Relaxed structures from a DFT study of the bcc Mo(110) / Si-terminated fluorite CoSi2(111) junction

They can include metastable forms and reference structures, such as a clean host or a free molecule. Learned potentials proposed many of the starting structures, and made any amorphous part.

The stack (28 Co, 60 Mo and 56 Si atoms), relaxed in r2SCAN under constraints:
144
Lattice="6.4059 0 0 -3.2029 13.2614 0 0 0 36" pbc="T T F"
Mo 1.601 0 6.5
Mo 4.804 0 6.5
Mo 0 2.21 6.5
Mo 3.203 2.21 6.5
Mo 1.601 4.42 6.5
Mo 4.804 4.42 6.5
Mo 0 6.631 6.5
Mo 3.203 6.631 6.5
Mo -1.601 8.841 6.5
Mo 1.601 8.841 6.5
Mo 0 11.051 6.5
Mo 3.203 11.051 6.5
Mo 0 0 8.724
Mo 3.203 0 8.724
Mo 1.601 2.21 8.724
Mo 4.804 2.21 8.724
Mo 0 4.42 8.724
Mo 3.203 4.42 8.724
Mo -1.601 6.631 8.724
Mo 1.601 6.631 8.724
Mo 0 8.841 8.724
Mo 3.203 8.841 8.724
Mo -1.601 11.051 8.724
Mo 1.601 11.051 8.724
Mo 1.603 4.415 10.943
Mo 0.011 6.631 10.95
Mo 1.602 8.847 10.942
Mo 1.605 0.001 10.956
Mo 4.808 -0.001 10.956
Mo 0.01 2.2 10.956
Mo 3.209 2.211 10.96
Mo 4.81 4.415 10.952
Mo 3.208 6.631 10.955
Mo -1.596 8.847 10.951
Mo 0.01 11.062 10.956
Mo 3.209 11.052 10.959
Mo 1.606 6.63 13.138
Mo 4.758 6.63 13.146
Mo 3.227 0.02 13.188
Mo 1.603 2.222 13.183
Mo 4.788 2.209 13.185
Mo 0.004 4.4 13.16
Mo 3.211 4.423 13.192
Mo 3.213 8.841 13.192
Mo 0.004 8.863 13.159
Mo 1.602 11.038 13.181
Mo -1.619 11.052 13.186
Mo -3.179 13.243 13.19
Mo -0.062 6.633 15.224
Mo 1.685 0.025 15.368
Mo -0.022 2.165 15.357
Mo 3.204 2.303 15.412
Mo 4.89 4.423 15.374
Mo 3.252 6.633 15.376
Mo -1.515 8.839 15.376
Mo 3.201 10.96 15.414
Mo -0.02 11.1 15.355
Mo 1.684 13.234 15.365
Mo 1.607 4.492 15.451
Mo 1.608 8.768 15.451
Si 3.582 0.828 17.398
Si 3.457 4.713 17.355
Si 3.456 8.549 17.355
Si -2.826 12.436 17.399
Si 0.528 3.06 17.508
Si 0.613 6.631 17.522
Si 0.528 10.201 17.506
Co 4.729 6.632 17.707
Co 4.685 2.829 17.837
Co -1.722 10.436 17.836
Co 1.444 1.028 17.998
Co 1.443 12.234 17.995
Co 1.527 4.78 18.334
Co 1.526 8.482 18.335
Si 5.707 0.953 18.85
Si -0.706 4.774 18.828
Si -0.707 8.492 18.827
Si -0.699 12.312 18.85
Si 2.591 2.833 18.919
Si 2.676 6.631 18.945
Si 2.59 10.431 18.919
Si 4.722 2.848 20.31
Si 4.741 6.633 20.335
Si -1.684 10.419 20.309
Si 1.502 0.959 20.361
Si 1.503 12.307 20.36
Si 1.538 4.739 20.538
Si 1.538 8.53 20.538
Co 5.749 0.958 21.115
Co -0.663 4.742 21.113
Co -0.662 8.525 21.112
Co -0.656 12.308 21.115
Co 2.6 2.812 21.175
Co 2.631 6.634 21.208
Co 2.602 10.456 21.176
Si 3.614 0.915 21.946
Si 0.408 2.841 21.931
Si 0.417 6.633 21.944
Si 0.408 10.425 21.931
Si -2.791 12.353 21.946
Si 3.632 4.711 21.971
Si 3.633 8.557 21.971
Si 5.762 0.948 23.466
Si 2.559 2.842 23.466
Si -0.644 4.737 23.466
Si 2.559 6.631 23.466
Si -0.644 8.526 23.466
Si 2.559 10.42 23.466
Si -0.644 12.315 23.466
Co 3.609 0.948 24.244
Co 0.406 2.842 24.244
Co 3.609 4.737 24.244
Co 0.406 6.631 24.244
Co 3.609 8.526 24.244
Co 0.406 10.42 24.244
Co -2.797 12.315 24.244
Si 1.456 0.948 25.022
Si 4.659 2.842 25.022
Si 1.456 4.737 25.022
Si 4.659 6.631 25.022
Si 1.456 8.526 25.022
Si -1.747 10.42 25.022
Si 1.456 12.315 25.022
Si 3.602 0.948 26.546
Si 0.399 2.842 26.546
Si 3.602 4.737 26.546
Si 0.399 6.631 26.546
Si 3.602 8.526 26.546
Si 0.399 10.42 26.546
Si -2.804 12.315 26.546
Co 1.449 0.948 27.324
Co 4.652 2.842 27.324
Co 1.449 4.737 27.324
Co 4.652 6.631 27.324
Co 1.449 8.526 27.324
Co -1.754 10.42 27.324
Co 1.449 12.315 27.324
Si 5.701 0.948 28.102
Si 2.498 2.842 28.102
Si -0.704 4.737 28.102
Si 2.498 6.631 28.102
Si -0.704 8.526 28.102
Si 2.498 10.42 28.102
Si -0.704 12.315 28.102

The stack (28 Co, 60 Mo and 56 Si atoms), relaxed in r2SCAN under constraints:
144
Lattice="6.4059 0 0 -3.2029 13.2614 0 0 0 36" pbc="T T F"
Mo 1.601 0 6.5
Mo 4.804 0 6.5
Mo 0 2.21 6.5
Mo 3.203 2.21 6.5
Mo 1.601 4.42 6.5
Mo 4.804 4.42 6.5
Mo 0 6.631 6.5
Mo 3.203 6.631 6.5
Mo -1.601 8.841 6.5
Mo 1.601 8.841 6.5
Mo 0 11.051 6.5
Mo 3.203 11.051 6.5
Mo 0 0 8.724
Mo 3.203 0 8.724
Mo 1.601 2.21 8.724
Mo 4.804 2.21 8.724
Mo 0 4.42 8.724
Mo 3.203 4.42 8.724
Mo -1.601 6.631 8.724
Mo 1.601 6.631 8.724
Mo 0 8.841 8.724
Mo 3.203 8.841 8.724
Mo -1.601 11.051 8.724
Mo 1.601 11.051 8.724
Mo -0.011 2.21 10.95
Mo 4.803 4.426 10.942
Mo 1.6 13.256 10.942
Mo 3.198 2.21 10.956
Mo 1.596 4.426 10.951
Mo -0.01 6.642 10.956
Mo 3.197 6.631 10.96
Mo -1.605 8.84 10.956
Mo 1.598 8.843 10.956
Mo 3.195 11.041 10.956
Mo -0.005 11.051 10.959
Mo -1.607 13.256 10.951
Mo 1.648 2.211 13.146
Mo 4.8 2.211 13.138
Mo 3.193 -0.001 13.194
Mo -0.004 4.441 13.158
Mo 3.195 4.42 13.193
Mo 1.617 6.632 13.184
Mo 4.802 6.619 13.182
Mo 3.179 8.82 13.187
Mo -0.024 8.862 13.188
Mo -1.584 11.051 13.186
Mo 1.602 11.065 13.182
Mo 3.199 13.24 13.159
Mo 0.061 2.209 15.223
Mo 1.513 0.002 15.374
Mo 3.152 2.21 15.376
Mo 1.514 4.419 15.372
Mo 3.207 6.54 15.419
Mo 0.025 6.673 15.354
Mo -1.684 8.815 15.362
Mo 1.519 8.867 15.358
Mo 3.228 11.003 15.355
Mo 0.01 11.141 15.424
Mo 4.796 0.076 15.45
Mo 4.797 4.349 15.452
Si 2.942 0.297 17.355
Si 2.942 4.133 17.354
Si 2.805 8.019 17.398
Si -0.401 9.669 17.401
Si 5.784 2.218 17.519
Si -0.541 5.789 17.506
Si 2.664 11.907 17.501
Co 1.67 2.215 17.706
Co 1.709 6.015 17.836
Co -1.492 11.675 17.838
Co -1.466 7.816 17.996
Co 1.739 9.878 17.983
Co 4.872 0.366 18.334
Co 4.87 4.066 18.335
Si 0.698 0.355 18.826
Si 0.697 4.073 18.826
Si 0.681 7.892 18.845
Si 3.882 9.799 18.846
Si 3.721 2.215 18.945
Si 3.802 6.01 18.92
Si 0.602 11.681 18.919
Si 1.654 2.214 20.333
Si 1.671 6 20.309
Si -1.532 11.689 20.308
Si -1.519 7.888 20.359
Si 1.684 9.802 20.355
Si 4.855 0.317 20.537
Si 4.855 4.108 20.538
Co 0.649 0.322 21.111
Co 0.65 4.105 21.111
Co 0.642 7.889 21.111
Co 3.843 9.801 21.111
Co 3.762 2.212 21.207
Co 3.792 6.035 21.175
Co 0.588 11.652 21.175
Si -0.429 2.214 21.943
Si -0.421 6.006 21.93
Si 2.777 7.932 21.944
Si -0.427 9.756 21.943
Si 2.781 11.683 21.93
Si 2.76 0.29 21.969
Si 2.76 4.136 21.97
Si 0.63 0.321 23.465
Si 3.833 2.216 23.465
Si 0.63 4.11 23.465
Si 3.833 6.005 23.465
Si 0.63 7.899 23.465
Si 3.833 9.794 23.465
Si 0.63 11.688 23.465
Co 2.784 0.321 24.242
Co -0.419 2.216 24.242
Co 2.784 4.11 24.242
Co -0.419 6.005 24.242
Co 2.784 7.899 24.242
Co -0.419 9.794 24.242
Co 2.784 11.688 24.242
Si 4.937 0.321 25.02
Si 1.734 2.216 25.02
Si 4.937 4.11 25.02
Si 1.734 6.005 25.02
Si -1.469 7.899 25.02
Si 1.734 9.794 25.02
Si -1.469 11.688 25.02
Si 2.79 0.321 26.545
Si -0.413 2.216 26.545
Si 2.79 4.11 26.545
Si -0.413 6.005 26.545
Si 2.79 7.899 26.545
Si -0.413 9.794 26.545
Si 2.79 11.688 26.545
Co 4.944 0.321 27.322
Co 1.741 2.216 27.322
Co 4.944 4.11 27.322
Co 1.741 6.005 27.322
Co -1.462 7.899 27.322
Co 1.741 9.794 27.322
Co -1.462 11.688 27.322
Si 0.691 0.321 28.1
Si 3.894 2.216 28.1
Si 0.691 4.11 28.1
Si 3.894 6.005 28.1
Si 0.691 7.899 28.1
Si 3.894 9.794 28.1
Si 0.691 11.688 28.1

The stack (28 Co, 60 Mo and 56 Si atoms), relaxed in r2SCAN under constraints:
144
Lattice="6.4059 0 0 -3.2029 13.2614 0 0 0 36" pbc="T T F"
Mo 1.601 0 6.5
Mo 4.804 0 6.5
Mo 0 2.21 6.5
Mo 3.203 2.21 6.5
Mo 1.601 4.42 6.5
Mo 4.804 4.42 6.5
Mo 0 6.631 6.5
Mo 3.203 6.631 6.5
Mo -1.601 8.841 6.5
Mo 1.601 8.841 6.5
Mo 0 11.051 6.5
Mo 3.203 11.051 6.5
Mo 0 0 8.724
Mo 3.203 0 8.724
Mo 1.601 2.21 8.724
Mo 4.804 2.21 8.724
Mo 0 4.42 8.724
Mo 3.203 4.42 8.724
Mo -1.601 6.631 8.724
Mo 1.601 6.631 8.724
Mo 0 8.841 8.724
Mo 3.203 8.841 8.724
Mo -1.601 11.051 8.724
Mo 1.601 11.051 8.724
Mo -1.598 8.841 10.934
Mo 1.609 8.841 10.949
Mo 3.215 11.061 10.95
Mo 1.603 0.007 10.954
Mo 4.809 0.008 10.957
Mo 0.006 2.217 10.961
Mo 3.209 2.205 10.961
Mo 1.606 4.413 10.958
Mo 4.806 4.414 10.955
Mo 0.006 6.627 10.957
Mo 3.215 6.62 10.95
Mo 0.006 11.055 10.957
Mo 3.211 8.84 13.139
Mo -1.595 11.041 13.147
Mo 0.007 0.031 13.176
Mo 1.591 2.204 13.201
Mo 4.794 2.213 13.202
Mo 0.018 4.426 13.198
Mo 3.211 4.391 13.179
Mo -1.594 6.64 13.151
Mo 1.572 6.624 13.161
Mo 0.007 8.842 13.182
Mo 1.567 11.057 13.159
Mo 0.017 13.259 13.199
Mo 3.163 6.629 15.268
Mo 3.161 11.054 15.258
Mo 3.16 2.127 15.426
Mo -0.042 2.293 15.419
Mo 1.697 4.427 15.379
Mo 4.851 4.498 15.399
Mo 0.043 6.691 15.384
Mo 1.687 8.84 15.351
Mo 0.046 10.999 15.383
Mo -1.56 13.178 15.405
Mo 1.698 13.254 15.383
Mo -1.605 8.845 15.474
Si 0.264 8.858 17.347
Si 0.307 5.006 17.375
Si 0.298 12.708 17.374
Si 0.501 1.092 17.462
Si 3.696 3.359 17.458
Si 3.804 7.077 17.532
Si 3.81 10.656 17.531
Co 1.529 10.762 17.75
Co 1.527 6.959 17.759
Co 4.686 1.322 17.883
Co 1.481 3.131 17.887
Co 4.712 5.122 18.236
Co -1.69 12.6 18.255
Co -1.65 8.863 18.35
Si 2.512 5.092 18.839
Si 2.52 8.864 18.818
Si 2.512 12.627 18.838
Si 2.577 1.301 18.896
Si -0.63 3.159 18.892
Si -0.543 6.958 18.943
Si -0.538 10.763 18.944
Si 4.735 1.281 20.328
Si 1.531 3.178 20.33
Si 1.552 6.969 20.318
Si 1.553 10.753 20.32
Si 4.745 5.078 20.478
Si -1.658 12.647 20.489
Si -1.637 8.862 20.552
Co 2.558 5.08 21.123
Co 2.563 8.862 21.11
Co 2.559 12.643 21.123
Co 2.601 1.316 21.158
Co -0.605 3.147 21.153
Co -0.559 6.953 21.207
Co -0.556 10.769 21.209
Si 0.434 1.264 21.946
Si 3.638 3.2 21.947
Si 3.638 6.966 21.945
Si 3.639 10.756 21.946
Si 0.439 5.036 21.967
Si 0.459 8.86 21.983
Si 0.441 12.688 21.968
Si 2.582 1.281 23.476
Si -0.621 3.175 23.476
Si 2.582 5.07 23.476
Si -0.621 6.964 23.476
Si 2.582 8.859 23.476
Si -0.621 10.753 23.476
Si 2.582 12.648 23.476
Co 0.429 1.281 24.254
Co 3.632 3.175 24.254
Co 0.429 5.07 24.254
Co 3.632 6.964 24.254
Co 0.429 8.859 24.254
Co 3.632 10.753 24.254
Co 0.429 12.648 24.254
Si 4.681 1.281 25.032
Si 1.478 3.175 25.032
Si 4.681 5.07 25.032
Si 1.478 6.964 25.032
Si -1.724 8.859 25.032
Si 1.478 10.753 25.032
Si -1.724 12.648 25.032
Si 0.422 1.281 26.556
Si 3.625 3.175 26.556
Si 0.422 5.07 26.556
Si 3.625 6.964 26.556
Si 0.422 8.859 26.556
Si 3.625 10.753 26.556
Si 0.422 12.648 26.556
Co 4.675 1.281 27.334
Co 1.472 3.175 27.334
Co 4.675 5.07 27.334
Co 1.472 6.964 27.334
Co -1.731 8.859 27.334
Co 1.472 10.753 27.334
Co -1.731 12.648 27.334
Si 2.521 1.281 28.112
Si -0.682 3.175 28.112
Si 2.521 5.07 28.112
Si -0.682 6.964 28.112
Si 2.521 8.859 28.112
Si -0.682 10.753 28.112
Si 2.521 12.648 28.112

The stack (28 Co, 60 Mo and 56 Si atoms), relaxed in r2SCAN under constraints:
144
Lattice="6.4059 0 0 -3.2029 13.2614 0 0 0 36" pbc="T T F"
Mo 1.601 0 6.5
Mo 4.804 0 6.5
Mo 0 2.21 6.5
Mo 3.203 2.21 6.5
Mo 1.601 4.42 6.5
Mo 4.804 4.42 6.5
Mo 0 6.631 6.5
Mo 3.203 6.631 6.5
Mo -1.601 8.841 6.5
Mo 1.601 8.841 6.5
Mo 0 11.051 6.5
Mo 3.203 11.051 6.5
Mo 0 0 8.724
Mo 3.203 0 8.724
Mo 1.601 2.21 8.724
Mo 4.804 2.21 8.724
Mo 0 4.42 8.724
Mo 3.203 4.42 8.724
Mo -1.601 6.631 8.724
Mo 1.601 6.631 8.724
Mo 0 8.841 8.724
Mo 3.203 8.841 8.724
Mo -1.601 11.051 8.724
Mo 1.601 11.051 8.724
Mo 0.004 2.214 10.931
Mo 3.211 2.216 10.941
Mo 1.603 4.441 10.949
Mo 4.802 4.44 10.948
Mo -1.597 13.249 10.946
Mo 1.603 13.244 10.944
Mo 0.004 6.649 10.962
Mo 3.206 6.634 10.969
Mo -1.599 8.828 10.967
Mo 1.607 8.842 10.976
Mo 0.006 11.037 10.952
Mo 3.211 11.035 10.956
Mo 1.612 2.226 13.113
Mo 4.778 2.216 13.123
Mo -0.001 13.249 13.142
Mo 3.172 13.248 13.133
Mo 3.199 4.412 13.194
Mo -0.001 4.454 13.156
Mo -1.581 6.622 13.212
Mo 1.626 6.66 13.205
Mo 3.207 8.844 13.223
Mo 0.011 8.857 13.219
Mo -1.599 11.011 13.17
Mo 1.615 11.037 13.23
Mo -0.032 2.262 15.139
Mo -1.672 13.235 15.221
Mo 3.261 6.59 15.347
Mo 0.071 6.657 15.346
Mo 3.298 2.147 15.408
Mo 1.522 4.396 15.37
Mo 3.283 11.055 15.397
Mo 1.642 13.259 15.438
Mo 4.758 4.395 15.512
Mo -1.619 8.828 15.452
Mo 1.588 8.879 15.546
Mo 0.042 11.136 15.458
Co 1.315 1.817 16.982
Si 5.363 1.856 17.381
Si 1.801 11.271 17.418
Si 2.512 3.658 17.513
Si -0.875 5.758 17.501
Si 2.303 7.475 17.494
Si -0.706 9.847 17.536
Si -0.727 13.002 17.469
Co 3.332 9.522 17.906
Co -3.125 13.061 17.87
Co 0.162 3.775 18.01
Co 0.12 7.729 17.989
Co 3.378 5.602 18.088
Co 3.374 1.722 18.295
Si 1.208 5.668 18.914
Si 4.406 7.595 18.889
Si -2.001 11.345 18.928
Si 4.472 3.706 18.981
Si 1.266 9.448 18.979
Si 1.265 13.153 18.998
Si 1.174 1.822 19.102
Si 0.187 3.771 20.424
Si 3.397 5.636 20.432
Si 0.174 7.546 20.41
Si 3.394 9.435 20.389
Si -3.036 13.197 20.429
Si 3.393 1.846 20.547
Si 0.189 11.311 20.498
Co 1.201 1.841 21.246
Co 4.457 3.754 21.236
Co 1.231 5.658 21.182
Co 4.431 7.554 21.172
Co 1.249 9.432 21.198
Co -1.959 11.325 21.164
Co 1.243 13.179 21.231
Si 5.47 1.835 22.034
Si 2.279 3.759 22.003
Si -0.921 5.667 22.003
Si 2.284 7.54 22.006
Si -0.918 9.426 22.019
Si 2.309 11.302 22.042
Si -0.925 13.209 22.038
Si 1.224 1.845 23.532
Si 4.427 3.739 23.532
Si 1.224 5.634 23.532
Si 4.427 7.528 23.532
Si 1.224 9.423 23.532
Si -1.979 11.317 23.532
Si 1.224 13.212 23.532
Co 5.476 1.845 24.31
Co 2.273 3.739 24.31
Co -0.93 5.634 24.31
Co 2.273 7.528 24.31
Co -0.93 9.423 24.31
Co 2.273 11.317 24.31
Co -0.93 13.212 24.31
Si 3.323 1.845 25.088
Si 0.12 3.739 25.088
Si 3.323 5.634 25.088
Si 0.12 7.528 25.088
Si 3.323 9.423 25.088
Si 0.12 11.317 25.088
Si -3.083 13.212 25.088
Si 5.47 1.845 26.612
Si 2.267 3.739 26.612
Si -0.936 5.634 26.612
Si 2.267 7.528 26.612
Si -0.936 9.423 26.612
Si 2.267 11.317 26.612
Si -0.936 13.212 26.612
Co 3.316 1.845 27.39
Co 0.113 3.739 27.39
Co 3.316 5.634 27.39
Co 0.113 7.528 27.39
Co 3.316 9.423 27.39
Co 0.113 11.317 27.39
Co -3.09 13.212 27.39
Si 1.163 1.845 28.168
Si 4.366 3.739 28.168
Si 1.163 5.634 28.168
Si 4.366 7.528 28.168
Si 1.163 9.423 28.168
Si -2.04 11.317 28.168
Si 1.163 13.212 28.168

The stack (29 Co, 60 Mo and 58 Si atoms), relaxed in r2SCAN under constraints:
147
Lattice="6.4059 0 0 -3.2029 13.2614 0 0 0 36" pbc="T T F"
Mo 1.601 0 6.5
Mo 4.804 0 6.5
Mo 0 2.21 6.5
Mo 3.203 2.21 6.5
Mo 1.601 4.42 6.5
Mo 4.804 4.42 6.5
Mo 0 6.631 6.5
Mo 3.203 6.631 6.5
Mo -1.601 8.841 6.5
Mo 1.601 8.841 6.5
Mo 0 11.051 6.5
Mo 3.203 11.051 6.5
Mo 0 0 8.724
Mo 3.203 0 8.724
Mo 1.601 2.21 8.724
Mo 4.804 2.21 8.724
Mo 0 4.42 8.724
Mo 3.203 4.42 8.724
Mo -1.601 6.631 8.724
Mo 1.601 6.631 8.724
Mo 0 8.841 8.724
Mo 3.203 8.841 8.724
Mo -1.601 11.051 8.724
Mo 1.601 11.051 8.724
Mo 0.005 2.203 10.948
Mo 3.212 2.2 10.946
Mo 4.812 4.421 10.94
Mo 0.006 6.637 10.947
Mo 3.213 6.641 10.946
Mo 1.605 0 10.965
Mo 1.62 4.42 10.953
Mo 1.603 8.841 10.964
Mo -1.605 8.855 10.959
Mo 3.198 11.049 10.961
Mo -0.005 11.053 10.96
Mo 1.599 13.248 10.958
Mo 0.04 4.421 13.129
Mo 3.205 4.421 13.146
Mo 1.618 2.225 13.193
Mo 4.797 2.198 13.156
Mo 1.616 6.615 13.193
Mo 4.795 6.643 13.156
Mo 0.017 8.852 13.175
Mo 3.198 8.853 13.181
Mo 1.589 11.035 13.213
Mo -1.612 11.067 13.214
Mo -0.005 13.249 13.18
Mo -3.186 13.251 13.177
Mo 4.854 4.42 15.232
Mo -0.032 2.283 15.307
Mo -0.033 6.56 15.306
Mo -1.641 8.869 15.324
Mo 1.561 13.233 15.323
Mo 1.669 0.046 15.402
Mo 3.281 2.223 15.449
Mo 3.281 6.619 15.449
Mo 1.669 8.794 15.401
Mo 1.797 4.421 15.518
Mo -0.15 11.014 15.465
Mo 3.054 11.087 15.466
Si -0.082 0.583 17.14
Si -0.082 8.26 17.14
Co -0.157 4.422 17.188
Si 1.261 2.614 17.447
Si 1.264 6.229 17.443
Si 3.933 4.419 17.542
Si 1.227 10.292 17.504
Si -1.977 11.812 17.504
Si 3.89 0.651 17.62
Si 3.89 8.192 17.621
Co 5.148 2.475 18.25
Co -1.259 6.369 18.251
Co -1.058 9.983 18.252
Co 2.145 12.122 18.252
Co 1.842 0.599 18.421
Co 1.841 8.243 18.421
Co 1.985 4.422 18.526
Si 3.038 2.501 19.25
Si 3.108 10.125 19.181
Si -0.094 11.98 19.18
Si 3.037 6.343 19.25
Si 6.174 0.713 19.449
Si -0.189 4.423 19.353
Si -0.232 8.131 19.449
Si 5.147 2.545 20.737
Si -1.26 6.298 20.737
Si -1.198 10.097 20.699
Si 2.006 12.007 20.699
Si 1.964 0.621 20.754
Si 1.97 4.422 20.796
Si 1.964 8.222 20.754
Co 3.023 2.511 21.516
Co -0.213 4.422 21.533
Co 3.024 6.332 21.516
Co 3.049 10.121 21.456
Co -0.154 11.984 21.456
Co 6.208 0.65 21.589
Co -0.198 8.194 21.589
Si 4.052 0.614 22.34
Si 0.871 2.541 22.337
Si 4.046 4.421 22.343
Si 0.871 6.303 22.337
Si 4.052 8.23 22.34
Si 0.89 10.106 22.32
Si -2.312 11.999 22.319
Si 6.211 0.628 23.847
Si 3.008 2.523 23.847
Si -0.195 4.417 23.847
Si 3.008 6.312 23.847
Si -0.195 8.206 23.847
Si 3.008 10.101 23.847
Si -0.195 11.995 23.847
Co 4.058 0.628 24.625
Co 0.855 2.523 24.625
Co 4.058 4.417 24.625
Co 0.855 6.312 24.625
Co 4.058 8.206 24.625
Co 0.855 10.101 24.625
Co -2.348 11.995 24.625
Si 1.905 0.628 25.402
Si 5.108 2.523 25.402
Si 1.905 4.417 25.402
Si -1.298 6.312 25.402
Si 1.905 8.206 25.402
Si -1.298 10.101 25.402
Si 1.905 11.995 25.402
Si 4.051 0.628 26.927
Si 0.848 2.523 26.927
Si 4.051 4.417 26.927
Si 0.848 6.312 26.927
Si 4.051 8.206 26.927
Si 0.848 10.101 26.927
Si -2.355 11.995 26.927
Co 1.898 0.628 27.704
Co 5.101 2.523 27.704
Co 1.898 4.417 27.704
Co -1.305 6.312 27.704
Co 1.898 8.206 27.704
Co -1.305 10.101 27.704
Co 1.898 11.995 27.704
Si 6.15 0.628 28.482
Si 2.947 2.523 28.482
Si -0.256 4.417 28.482
Si 2.947 6.312 28.482
Si -0.256 8.206 28.482
Si 2.947 10.101 28.482
Si -0.256 11.995 28.482

One of the parted halves (60 Mo atoms), relaxed in r2SCAN with the first 24 atoms held:
60
Lattice="6.4059 0 0 -3.2029 13.2614 0 0 0 36" pbc="T T F"
Mo 1.601 0 6.5
Mo 4.804 0 6.5
Mo 0 2.21 6.5
Mo 3.203 2.21 6.5
Mo 1.601 4.42 6.5
Mo 4.804 4.42 6.5
Mo 0 6.631 6.5
Mo 3.203 6.631 6.5
Mo -1.601 8.841 6.5
Mo 1.601 8.841 6.5
Mo 0 11.051 6.5
Mo 3.203 11.051 6.5
Mo 0 0 8.724
Mo 3.203 0 8.724
Mo 1.601 2.21 8.724
Mo 4.804 2.21 8.724
Mo 0 4.42 8.724
Mo 3.203 4.42 8.724
Mo -1.601 6.631 8.724
Mo 1.601 6.631 8.724
Mo 0 8.841 8.724
Mo 3.203 8.841 8.724
Mo -1.601 11.051 8.724
Mo 1.601 11.051 8.724
Mo 1.601 0 10.949
Mo 4.804 0 10.949
Mo 0 2.21 10.949
Mo 3.203 2.21 10.949
Mo 1.601 4.42 10.949
Mo 4.804 4.421 10.949
Mo 0 6.631 10.949
Mo 3.203 6.63 10.949
Mo -1.602 8.841 10.949
Mo 1.601 8.841 10.949
Mo 0 11.051 10.949
Mo 3.203 11.051 10.949
Mo 0 0 13.188
Mo 3.202 0 13.188
Mo 1.601 2.21 13.188
Mo 4.803 2.21 13.188
Mo 0 4.42 13.187
Mo 3.203 4.42 13.188
Mo -1.602 6.63 13.188
Mo 1.601 6.63 13.188
Mo 0 8.84 13.187
Mo 3.203 8.841 13.187
Mo -1.602 11.051 13.187
Mo 1.601 11.051 13.188
Mo 1.599 -0.001 15.302
Mo 4.803 -0.001 15.302
Mo -0.002 2.21 15.301
Mo 3.202 2.21 15.302
Mo 1.601 4.42 15.302
Mo 4.804 4.421 15.302
Mo 0 6.63 15.301
Mo 3.202 6.631 15.302
Mo -1.6 8.841 15.3
Mo 1.602 8.84 15.301
Mo 0 11.052 15.301
Mo 3.201 11.05 15.301

One of the parted halves (28 Co and 56 Si atoms), relaxed in r2SCAN with the first 42 atoms held:
84
Lattice="6.4059 0 0 -3.2029 13.2614 0 0 0 36" pbc="T T F"
Si 5.762 0.948 23.466
Si 2.559 2.842 23.466
Si -0.644 4.737 23.466
Si 2.559 6.631 23.466
Si -0.644 8.526 23.466
Si 2.559 10.42 23.466
Si -0.644 12.315 23.466
Co 3.609 0.948 24.244
Co 0.406 2.842 24.244
Co 3.609 4.737 24.244
Co 0.406 6.631 24.244
Co 3.609 8.526 24.244
Co 0.406 10.42 24.244
Co -2.797 12.315 24.244
Si 1.456 0.948 25.022
Si 4.659 2.842 25.022
Si 1.456 4.737 25.022
Si 4.659 6.631 25.022
Si 1.456 8.526 25.022
Si -1.747 10.42 25.022
Si 1.456 12.315 25.022
Si 3.602 0.948 26.546
Si 0.399 2.842 26.546
Si 3.602 4.737 26.546
Si 0.399 6.631 26.546
Si 3.602 8.526 26.546
Si 0.399 10.42 26.546
Si -2.804 12.315 26.546
Co 1.449 0.948 27.324
Co 4.652 2.842 27.324
Co 1.449 4.737 27.324
Co 4.652 6.631 27.324
Co 1.449 8.526 27.324
Co -1.754 10.42 27.324
Co 1.449 12.315 27.324
Si 5.701 0.948 28.102
Si 2.498 2.842 28.102
Si -0.704 4.737 28.102
Si 2.498 6.631 28.102
Si -0.704 8.526 28.102
Si 2.498 10.42 28.102
Si -0.704 12.315 28.102
Si 3.673 0.965 17.441
Si 0.47 2.86 17.441
Si 3.673 4.754 17.442
Si 0.47 6.65 17.441
Si 3.674 8.543 17.442
Si 0.47 10.437 17.441
Si -2.732 12.332 17.441
Co 1.524 0.967 18.102
Co 4.726 2.862 18.102
Co 1.523 4.756 18.102
Co 4.726 6.65 18.102
Co 1.524 8.545 18.102
Co -1.679 10.44 18.103
Co 1.524 12.334 18.102
Si 5.78 0.967 18.867
Si 2.577 2.861 18.867
Si -0.626 4.756 18.867
Si 2.577 6.65 18.867
Si -0.626 8.545 18.867
Si 2.577 10.44 18.868
Si -0.625 12.334 18.867
Si 1.524 0.962 20.39
Si 4.727 2.856 20.39
Si 1.524 4.751 20.39
Si 4.727 6.645 20.391
Si 1.524 8.54 20.391
Si -1.679 10.434 20.391
Si 1.524 12.329 20.39
Co 5.777 0.963 21.172
Co 2.574 2.857 21.172
Co -0.628 4.752 21.173
Co 2.575 6.646 21.172
Co -0.628 8.541 21.172
Co 2.575 10.435 21.173
Co -0.628 12.33 21.173
Si 3.622 0.963 21.928
Si 0.419 2.857 21.929
Si 3.622 4.752 21.928
Si 0.419 6.647 21.929
Si 3.622 8.541 21.929
Si 0.419 10.436 21.929
Si -2.783 12.33 21.928
